Relaxed point defects in KSbAs2O8 (C2/m)

Each is one defect in a periodic cell, named by the atoms that it adds and removes. Nearby atoms may have rearranged, and its site needn't be the most stable one. Unless it was free, the lattice is the bulk crystal's, which may come from another functional.

One O vacancy (As8K4O31Sb4, charge +2), loosely relaxed in r2SCAN:
47
Lattice="-0.5383 5.4275 8.1193 0.5383 5.4275 -8.1193 -8.2792 5.4275 0.1338" pbc="T T T"
O -3.537 9.339 -5.573
O 0.348 4.032 -5.51
O -3.796 6.662 -5.481
O 0.352 6.805 -5.499
O -1.769 5.353 -4.332
O -5.743 8.15 -4.272
Sb 0.173 5.408 -4.107
Sb -3.805 8.03 -4.078
O -6.157 10.716 -3.851
O -1.873 8.066 -3.829
As -4.649 11.048 -3.304
O -3.91 9.633 -2.783
O 0.065 4.085 -2.643
O 0.149 6.724 -2.648
O -4.009 6.927 -2.48
As -0.862 8.115 -2.423
As -0.91 2.693 -2.347
As -5.068 5.595 -2.173
O -1.506 8.114 -0.927
O -1.527 2.721 -0.838
O -5.681 5.632 -0.674
K -0.249 5.529 -0.011
K -4.073 8.184 0.031
K -0.037 10.809 -0.001
K -4.159 13.548 0.103
O -2.736 10.726 0.834
O -6.775 13.566 0.982
O -2.766 5.926 1.062
O -6.654 8.072 1.06
As -3.272 10.758 2.369
As -3.149 5.354 2.525
As -7.362 8.122 2.522
As -7.369 13.57 2.501
O -4.276 9.354 2.664
O -8.325 9.541 2.731
O -8.364 12.185 2.779
O -4.441 6.371 3.344
O -2.132 5.345 3.875
O -6.366 8.093 3.961
Sb -8.455 10.847 4.214
Sb -4.473 8.39 4.339
O -2.567 8.045 4.435
O -6.514 10.852 4.496
O -0.406 6.771 5.51
O -8.626 9.465 5.611
O -4.846 6.962 5.782
O -4.508 9.672 5.769

One interstitial O atom (As8K4O33Sb4, charge -2), loosely relaxed in r2SCAN:
49
Lattice="-0.5383 5.4275 8.1193 0.5383 5.4275 -8.1193 -8.2792 5.4275 0.1338" pbc="T T T"
O -6.729 10.238 -5.719
O -3.657 6.79 -5.513
O -3.626 9.49 -5.534
O 0.195 6.945 -5.427
O -1.656 5.444 -4.262
O -5.753 8.141 -4.307
Sb -3.853 8.162 -4.066
Sb -7.921 10.702 -4.127
O -1.912 8.2 -3.896
O -6.06 10.82 -3.442
O 0.16 6.748 -2.761
O -3.919 6.786 -2.62
As -0.818 8.134 -2.567
O -3.908 9.495 -2.569
O 0.024 4.205 -2.492
As -0.848 2.735 -2.379
As -5.022 5.492 -2.31
As -4.994 10.78 -2.155
O -1.44 8.184 -1.05
O -1.412 2.544 -0.846
O -5.652 5.638 -0.812
O -5.471 10.658 -0.593
K -4.03 8.134 0.103
K -8.219 11.119 0.068
K -4.192 13.559 0.115
O -2.671 5.647 0.901
O -6.895 13.579 0.862
O -2.596 10.612 1.006
O -6.651 7.95 1.052
As -3.225 5.498 2.435
As -7.404 13.848 2.427
As -7.388 8.084 2.503
As -3.225 10.787 2.509
O -8.062 12.097 2.545
O -8.289 9.548 2.607
O -4.317 6.774 2.811
O -4.327 9.487 2.826
O -0.613 8.841 3.164
O -2.129 5.491 3.741
O -6.414 8.077 3.944
Sb -8.435 10.944 4.02
Sb -4.49 8.118 4.256
O -6.505 10.828 4.401
O -2.584 8.095 4.511
O -0.365 4.116 5.312
O -8.609 12.261 5.515
O -4.625 9.466 5.714
O -4.62 6.811 5.751
K -0.548 5.463 7.977

One interstitial Sb atom (As8K4O32Sb5, charge +3), loosely relaxed in r2SCAN:
49
Lattice="-0.5383 5.4275 8.1193 0.5383 5.4275 -8.1193 -8.2792 5.4275 0.1338" pbc="T T T"
O -7.905 9.491 -5.339
O -3.774 9.479 -5.283
O -7.909 12.223 -5.335
O -3.817 6.782 -5.241
O -1.713 5.423 -4.161
O -5.834 8.171 -4.099
Sb 0.24 5.428 -4.026
Sb -3.887 8.126 -3.817
O -1.944 8.172 -3.761
O -6.068 10.855 -3.725
O 0.141 4.068 -2.612
O 0.142 6.784 -2.608
As -0.833 2.659 -2.451
As -0.832 8.194 -2.452
O -4.011 9.527 -2.465
As -5.039 5.427 -2.301
O -4.051 6.814 -2.307
As -5.117 10.852 -2.283
O -1.396 2.556 -0.921
O -6.01 5.43 -0.916
O -1.393 8.307 -0.921
O -5.753 10.842 -0.783
K -0.688 10.857 -0.307
K -0.056 5.425 -0.149
K -3.948 8.55 0.124
K -3.949 13.154 0.133
O -3.696 5.433 0.804
Sb -5.864 5.431 1.057
O -6.482 7.662 1.141
O -2.811 10.848 1.084
O -6.484 14.041 1.138
As -3.364 5.423 2.498
O -8.115 9.529 2.497
O -8.119 12.182 2.499
As -7.276 8.034 2.575
As -3.326 10.849 2.63
As -7.276 13.674 2.572
O -4.324 6.782 2.856
O -4.355 9.487 2.877
O -1.992 5.426 3.414
O -6.375 8.111 4.023
Sb -8.355 10.855 3.979
Sb -4.428 8.149 4.308
O -2.485 8.103 4.36
O -6.44 10.855 4.366
O -8.612 9.514 5.388
O -8.613 12.192 5.393
O -4.556 6.756 5.667
O -4.596 9.462 5.816

Sb in place of one K atom (As8K3O32Sb5, charge +2), loosely relaxed in r2SCAN:
48
Lattice="-0.5383 5.4275 8.1193 0.5383 5.4275 -8.1193 -8.2792 5.4275 0.1338" pbc="T T T"
O -3.54 6.831 -5.486
O -3.68 9.505 -5.427
O 0.138 3.998 -4.974
O 0.133 6.862 -4.968
O -5.774 8.184 -4.32
O -1.821 5.426 -3.954
Sb -3.852 8.169 -3.994
Sb 0.097 5.428 -3.596
O -1.933 8.225 -3.646
O -6.246 10.856 -3.425
O -4.073 6.812 -2.575
As -5.109 5.428 -2.46
O -4.06 9.486 -2.527
As -0.816 2.437 -2.388
As -0.818 8.417 -2.387
O -0.123 4.012 -2.175
O -0.127 6.84 -2.174
As -5.039 10.858 -2.188
O -5.904 5.423 -1.022
O -1.309 1.753 -0.936
O -1.314 9.103 -0.938
O -5.561 10.86 -0.637
K -4.462 7.96 0.055
Sb -0.343 10.866 0.102
K -4.505 13.756 0.052
K -8.264 10.855 0.199
O -2.669 5.43 0.843
O -7.166 7.269 1.1
O -7.148 14.427 1.103
O -2.154 10.86 1.206
As -3.188 5.428 2.393
O -8.231 9.458 2.455
O -8.226 12.248 2.46
As -7.506 7.893 2.601
O -4.078 9.457 2.63
As -3.085 10.858 2.618
As -7.501 13.815 2.603
O -4.213 6.782 2.69
O -2.04 5.425 3.682
O -6.309 8.099 3.786
Sb -8.37 10.852 3.878
Sb -4.389 8.118 4.122
O -6.439 10.855 4.129
O -2.47 8.055 4.474
O -8.398 9.417 5.254
O -8.399 12.287 5.255
O -4.606 9.477 5.539
O -4.603 6.804 5.591

Sb in place of one As atom (As7K4O32Sb5, charge -2), loosely relaxed in r2SCAN:
48
Lattice="-0.5383 5.4275 8.1193 0.5383 5.4275 -8.1193 -8.2792 5.4275 0.1338" pbc="T T T"
O 0.204 3.948 -5.586
O 0.202 6.902 -5.595
O -3.707 9.461 -5.463
O -3.738 6.8 -5.357
O -1.677 5.428 -4.203
O -5.876 8.106 -4.248
O -6.119 10.851 -4.207
Sb -7.979 10.856 -4.08
Sb -3.926 8.196 -3.924
O -1.948 8.145 -3.782
O 0.129 4.086 -2.687
O 0.143 6.781 -2.695
O -4.041 6.777 -2.515
O -4.066 9.449 -2.497
As -0.894 2.726 -2.44
As -0.889 8.133 -2.441
As -5.078 5.425 -2.307
Sb -5.43 10.85 -1.907
O -1.442 2.705 -0.896
O -1.437 8.145 -0.896
O -5.76 5.428 -0.825
O -4.986 10.857 -0.054
K -0.006 5.427 -0.023
K -4.009 8.28 0.137
K -4.014 13.429 0.136
O -2.622 5.424 0.929
O -6.746 8.062 0.969
O -6.736 13.661 0.973
O -2.451 10.842 1.113
As -3.262 5.425 2.437
As -7.405 8.112 2.464
As -3.254 10.851 2.532
As -7.398 13.6 2.466
O -8.373 9.548 2.648
O -8.365 12.161 2.642
O -4.25 6.815 2.655
O -4.279 9.476 2.768
O -2.203 5.431 3.793
O -6.418 8.172 3.867
Sb -8.531 10.858 4.115
Sb -4.468 8.078 4.196
O -2.491 8.138 4.339
O -6.596 10.853 4.394
O -0.416 4.094 5.433
O -0.407 6.776 5.426
O -4.603 6.822 5.622
O -4.588 9.493 5.608
K -0.565 5.43 8.081

As in place of one K atom (As9K3O32Sb4, charge +2), loosely relaxed in r2SCAN:
48
Lattice="-0.5383 5.4275 8.1193 0.5383 5.4275 -8.1193 -8.2792 5.4275 0.1338" pbc="T T T"
As 0.134 5.438 -6.988
O -3.601 6.817 -5.505
O -3.733 9.493 -5.447
O -7.855 9.628 -5.397
O -7.864 12.091 -5.396
O -5.816 8.156 -4.282
O -1.658 5.427 -4.079
Sb -3.848 8.186 -3.995
O -1.904 8.142 -3.741
Sb -7.994 10.855 -3.668
O -6.069 10.856 -3.636
O -4.019 6.768 -2.663
O 0.132 4.01 -2.51
O 0.138 6.849 -2.515
O -4.018 9.482 -2.529
As -5.086 5.427 -2.396
As -0.929 2.626 -2.314
As -0.929 8.229 -2.316
As -5.02 10.855 -2.243
O -5.64 5.425 -0.867
O -1.566 2.608 -0.814
O -1.562 8.239 -0.815
O -5.632 10.857 -0.735
K -4.24 2.96 -0.013
K -0.054 5.438 0.013
K -4.238 7.893 -0.012
O -2.64 5.428 0.914
O -6.863 8.054 0.928
O -6.857 13.646 0.931
O -2.185 10.86 1.242
As -3.225 5.427 2.433
As -7.357 8.206 2.466
As -7.357 13.51 2.468
O -0.186 4.045 2.613
O -0.19 6.819 2.618
O -4.135 9.461 2.611
O -4.277 6.784 2.674
As -3.182 10.855 2.668
O -2.231 5.427 3.835
O -6.353 8.13 3.834
Sb -0.295 5.43 4.079
Sb -4.385 8.094 4.123
O -6.621 10.856 4.313
O -2.442 8.14 4.38
O -0.378 4.086 5.496
O -0.372 6.774 5.497
O -4.559 9.512 5.454
O -4.554 6.798 5.589

As in place of one Sb atom (As9K4O32Sb3, charge -2), relaxed in r2SCAN:
48
Lattice="-0.5383 5.4275 8.1193 0.5383 5.4275 -8.1193 -8.2792 5.4275 0.1338" pbc="T T T"
O -7.849 9.466 -5.532
O -3.704 9.478 -5.472
O -7.843 12.239 -5.529
O -3.779 6.8 -5.436
O -1.762 5.429 -4.254
O -5.816 8.145 -4.238
As 0.268 5.427 -4.066
Sb -3.873 8.142 -3.997
O -1.929 8.137 -3.758
O -5.973 10.856 -3.748
O -3.966 9.48 -2.555
O 0.104 4.039 -2.471
O -4.04 6.801 -2.525
O 0.102 6.81 -2.473
As -0.91 8.149 -2.35
As -5.024 10.855 -2.374
As -0.911 2.704 -2.347
As -5.062 5.427 -2.303
O -1.611 2.522 -0.873
O -1.606 8.338 -0.875
O -5.701 5.426 -0.8
O -5.561 10.855 -0.824
K -0.153 10.851 -0.006
K -4.137 8.308 0.062
K -8.133 10.851 0.126
K -4.142 13.401 0.063
O -2.585 5.431 0.925
O -2.725 10.859 0.945
O -6.668 8.342 1.002
O -6.672 13.363 0.999
As -3.222 5.426 2.43
As -7.37 8.151 2.474
As -3.257 10.855 2.496
As -7.373 13.557 2.472
O -4.243 6.801 2.651
O -4.307 9.476 2.679
O -8.403 9.527 2.752
O -8.405 12.181 2.754
O -2.227 5.426 3.826
O -6.353 8.141 3.884
Sb -0.272 5.425 4.056
Sb -4.41 8.14 4.122
O -2.467 8.146 4.363
O -6.595 10.857 4.419
O -0.412 4.095 5.49
O -0.426 6.748 5.496
O -4.508 6.805 5.566
O -4.58 9.48 5.593
